Relaxed structures: C2/c LuNbO4(010) on R-3m GeSb2Te4(0001)

3 cells of LuNbO4(010) on 5 of GeSb2Te4(0001), with [102] along [10-10]; the film is strained by +2.7% and −1.4% in the plane and −0.4% along its normal. The learned potential PET-MAD placed the film on the substrate, for up to three pairs of terminations. DFT then relaxed up to 6 Å on each side of the interface, with the rest of the substrate held and the rest of the film rigid, and the same atoms of each slab alone.

The strained slab of C2/c LuNbO4(010) alone (24 Lu, 24 Nb and 96 O atoms), relaxed in r2SCAN+rVV10:
144
Lattice="0 7.3783 0 -10.6496 -3.6891 0 0 0 34.56" pbc="T T F"
O -9.098 -0.629 7.026
O -1.999 -0.629 7.026
O -5.085 -0.498 7.025
O -5.549 3.06 7.026
O -8.635 3.191 7.025
O -1.536 3.191 7.025
Nb -10.642 -0.564 8.006
Lu -7.092 -0.564 8.021
Nb -3.542 -0.564 8.006
Lu -10.642 3.125 8.021
Nb -7.092 3.125 8.006
Lu -3.542 3.125 8.021
O -10.501 1.157 8.875
O -3.401 1.157 8.875
O -7.232 1.403 8.872
O -0.133 1.403 8.872
O -6.951 4.846 8.875
O -3.683 5.092 8.872
O -8.687 -0.723 9.661
O -5.493 -0.405 9.661
O -5.137 2.966 9.661
O -9.043 3.284 9.661
O -1.943 3.284 9.661
O -1.587 6.655 9.661
Nb -8.862 -2.409 10.521
Nb -5.312 1.28 10.521
Nb -1.762 4.969 10.521
Lu -8.863 1.28 10.619
Lu -1.763 1.28 10.619
Lu -5.313 4.97 10.619
O -10.39 -2.1 11.547
O -6.84 1.59 11.547
O -3.29 5.279 11.547
O -3.786 0.973 11.551
O -7.335 4.663 11.551
O -0.236 4.663 11.551
O -5.597 -0.847 12.319
O -8.577 -0.28 12.32
O -1.477 -0.28 12.32
O -9.147 2.843 12.319
O -2.047 2.843 12.319
O -5.027 3.409 12.32
Lu -10.636 -0.567 13.252
Lu -3.536 -0.567 13.252
Lu -7.086 3.122 13.252
Nb -7.088 -0.567 13.396
Nb -10.637 3.122 13.396
Nb -3.538 3.122 13.396
O -10.469 -2.572 14.276
O -7.254 -2.252 14.281
O -6.919 1.117 14.276
O -3.705 1.437 14.281
O -3.369 4.807 14.276
O -0.155 5.126 14.281
O -5.144 -0.726 14.948
O -9.029 -0.408 14.943
O -1.929 -0.408 14.943
O -8.694 2.963 14.948
O -1.594 2.963 14.948
O -5.479 3.281 14.943
Nb -8.863 1.277 15.828
Nb -1.763 1.277 15.828
Nb -5.313 4.966 15.828
Lu -8.861 -2.409 15.972
Lu -5.311 1.28 15.972
Lu -1.761 4.969 15.972
O -6.803 -2.125 16.903
O -7.373 0.996 16.904
O -0.274 0.996 16.904
O -10.353 1.564 16.903
O -3.253 1.564 16.903
O -3.823 4.685 16.904
O -9.147 -0.847 17.653
O -5.027 -0.28 17.654
O -5.597 2.843 17.653
O -8.577 3.409 17.654
O -1.477 3.409 17.654
O -2.047 6.532 17.653
Lu -7.086 -0.567 18.586
Lu -10.636 3.122 18.586
Lu -3.536 3.122 18.586
Nb -10.637 -0.567 18.73
Nb -3.538 -0.567 18.73
Nb -7.088 3.122 18.73
O -10.469 1.117 19.61
O -3.369 1.117 19.61
O -7.254 1.437 19.615
O -0.155 1.437 19.615
O -6.919 4.807 19.61
O -3.705 5.126 19.615
O -8.694 -0.726 20.282
O -5.479 -0.408 20.277
O -5.144 2.963 20.282
O -9.029 3.281 20.277
O -1.929 3.281 20.277
O -1.594 6.652 20.282
Nb -8.863 -2.412 21.162
Nb -5.313 1.277 21.162
Nb -1.763 4.966 21.162
Lu -8.861 1.28 21.306
Lu -1.761 1.28 21.306
Lu -5.311 4.969 21.306
O -10.353 -2.125 22.237
O -3.823 0.996 22.238
O -6.803 1.564 22.237
O -7.373 4.685 22.238
O -0.274 4.685 22.238
O -3.253 5.253 22.237
O -5.575 -0.872 23.041
O -8.603 -0.256 23.046
O -1.504 -0.256 23.046
O -9.125 2.817 23.041
O -2.025 2.817 23.041
O -5.054 3.434 23.046
Lu -10.639 -0.565 23.959
Lu -3.539 -0.565 23.959
Lu -7.089 3.124 23.959
Nb -7.088 -0.567 24.09
Nb -10.638 3.123 24.09
Nb -3.539 3.123 24.09
O -10.47 -2.566 24.938
O -7.269 -2.255 24.938
O -6.92 1.123 24.938
O -3.719 1.434 24.938
O -3.37 4.812 24.938
O -0.17 5.123 24.938
O -5.201 -0.696 25.73
O -8.991 -0.432 25.735
O -1.892 -0.432 25.735
O -8.751 2.993 25.73
O -1.651 2.993 25.73
O -5.442 3.257 25.735
Lu -8.874 -2.409 26.606
Nb -8.871 1.281 26.608
Lu -5.324 1.28 26.606
Nb -1.772 1.281 26.608
Nb -5.321 4.97 26.608
Lu -1.774 4.969 26.606
O -6.865 -2.35 27.596
O -7.33 1.231 27.599
O -0.23 1.231 27.599
O -10.415 1.339 27.596
O -3.315 1.339 27.596
O -3.78 4.92 27.599
